Relaxed point defects in NaLaSe2 (I41/amd)

Each is one defect in a periodic cell, named by the atoms that it adds and removes. Nearby atoms may have rearranged, and its site needn't be the most stable one. Unless it was free, the lattice is the bulk crystal's, which may come from another functional.

As in place of one Se atom (AsLa12Na12Se23, charge +1, atomic moments summing to 1 μB), loosely relaxed in r2SCAN+rVV10:
48
Lattice="3.0061 -9.0184 -6.2004 3.0061 9.0184 -6.2004 9.0184 -3.0061 6.2004" pbc="T T T"
Na 6.003 -1.656 -10.889
As 6.011 1.512 -10.814
La 6.026 -4.515 -7.754
Na 9.009 -1.507 -7.757
Se 6.01 -1.482 -7.671
La 6.013 1.503 -7.652
Se 6.025 4.486 -7.672
Se 12.057 -1.504 -7.626
Se 5.967 -4.526 -4.753
Se 6.019 1.505 -4.767
Se 12.055 -4.496 -4.749
Na 3.003 -4.347 -4.678
La 11.862 -1.505 -4.657
Na 2.999 1.505 -4.677
La 6.174 -7.512 -4.637
Na 9.017 -4.514 -4.629
La 5.965 -1.515 -4.645
Na 9.022 1.506 -4.649
La 6.024 4.522 -4.648
Se 9.092 -7.513 -4.526
Se 2.984 -1.45 -4.543
Se 8.94 -1.507 -4.549
Se 3.027 4.462 -4.544
Se 9.015 4.516 -4.549
Se 6.013 -7.526 -1.652
Se 5.998 -1.484 -1.662
Se 12.031 -1.507 -1.675
Se 6.013 4.495 -1.656
Se 12.04 -7.533 -1.64
Na 12.026 -4.503 -1.552
La 3.009 -1.497 -1.553
Na 12.029 1.49 -1.552
La 9.021 4.501 -1.556
La 9.043 -7.513 -1.527
Na 6.028 -4.511 -1.538
La 8.995 -1.502 -1.547
Na 6.023 1.506 -1.508
Se 9.029 -4.51 -1.438
Se 2.986 1.502 -1.406
Se 9.032 1.501 -1.438
Se 2.963 -1.484 1.449
Se 9.014 -1.504 1.417
Se 9.051 -7.528 1.464
La 9.003 -4.505 1.546
La 9.056 1.497 1.55
Na 6.023 -1.501 1.554
Na 9.023 -1.5 4.43
Se 9.022 -4.496 4.557

As in place of one Se atom (AsLa12Na12Se23, charge +3), loosely relaxed in r2SCAN+rVV10:
48
Lattice="3.0061 -9.0184 -6.2004 3.0061 9.0184 -6.2004 9.0184 -3.0061 6.2004" pbc="T T T"
Na 5.983 -1.653 -10.879
Na 8.922 -1.488 -7.953
La 6.089 -4.468 -7.703
Se 5.984 -1.411 -7.66
La 6.223 1.592 -7.495
Se 6.104 4.577 -7.51
La 11.427 -1.882 -5.165
Se 12.081 -4.638 -4.818
Se 5.978 -4.531 -4.702
Na 3.168 -4.198 -4.655
Se 9.119 -7.561 -4.563
La 6.252 -7.49 -4.619
Na 8.967 -4.61 -4.614
La 5.839 -1.485 -4.637
Se 12.249 1.223 -4.644
Se 5.997 1.547 -4.647
Se 9.081 4.396 -4.617
La 6.06 4.579 -4.56
Se 8.725 -1.507 -4.55
Se 2.932 -1.391 -4.518
Na 8.983 1.444 -4.543
Se 3.074 4.468 -4.497
Na 3.043 1.543 -4.367
As 13.684 -0.616 -3.907
Se 12.261 -1.439 -2.123
Se 9.053 -10.586 -1.722
Na 12.085 -4.557 -1.703
La 9.075 4.359 -1.657
La 9.16 -7.592 -1.583
Se 12.098 -7.571 -1.635
Se 6.134 -7.521 -1.624
Se 6.019 -1.482 -1.629
La 8.939 -1.548 -1.607
Se 6.081 4.556 -1.561
Na 6.085 -4.494 -1.533
La 3.008 -1.471 -1.494
Se 9.133 1.405 -1.464
Na 6.054 1.517 -1.535
Se 9.126 -4.561 -1.447
Na 12.128 1.537 -1.372
Se 2.993 1.538 -1.346
Se 9.088 -1.563 1.371
La 9.034 -4.487 1.536
Na 6.02 -1.564 1.469
Se 2.902 -1.416 1.487
La 9.13 1.416 1.531
Na 9.039 -1.533 4.383
Se 9.04 -4.511 4.538

As in place of one Se atom (AsLa12Na12Se23, charge +2, atomic moments summing to 0.5 μB), loosely relaxed in r2SCAN+rVV10:
48
Lattice="3.0061 -9.0184 -6.2004 3.0061 9.0184 -6.2004 9.0184 -3.0061 6.2004" pbc="T T T"
Na 5.938 -1.605 -10.806
As 5.354 1.501 -10.147
Na 8.983 -1.533 -7.902
La 6.046 -4.501 -7.701
Se 6.038 -1.487 -7.584
Se 6.07 4.492 -7.573
La 6.392 1.507 -7.316
La 11.592 -1.502 -5.073
Se 12.002 -4.483 -4.837
Se 5.899 -4.562 -4.693
Na 8.975 -4.518 -4.659
Se 5.888 7.569 -4.709
La 6.15 -7.516 -4.588
Se 9.052 -7.508 -4.601
Na 2.947 -4.406 -4.599
La 5.844 -1.549 -4.609
Se 9.004 4.502 -4.599
La 6.005 4.555 -4.587
Se 2.927 -1.457 -4.504
Se 8.79 -1.49 -4.543
Se 5.969 1.505 -4.484
Na 9.045 1.53 -4.498
Se 3.029 4.476 -4.518
Na 3.004 1.512 -4.331
Se 12.631 -1.497 -2.263
Se 9.045 -10.521 -1.695
Se 12.101 -7.529 -1.686
Na 12.117 -4.517 -1.696
Se 6.209 -7.531 -1.619
La 9.181 -7.467 -1.596
Se 5.97 -1.504 -1.593
La 8.871 -1.5 -1.586
Na 12.128 1.514 -1.64
Se 6.03 4.514 -1.596
La 9.032 4.465 -1.62
Na 6.052 -4.504 -1.527
Se 9.133 -4.455 -1.498
La 2.933 -1.52 -1.492
Na 6.017 1.515 -1.487
Se 9.141 1.454 -1.483
Se 2.932 1.495 -1.328
Se 9.027 -7.538 1.373
Se 9.07 -1.497 1.356
La 8.983 -4.519 1.508
Na 6.001 -1.512 1.502
La 9.087 1.516 1.505
Na 9.004 -1.511 4.356
Se 8.995 -4.506 4.521
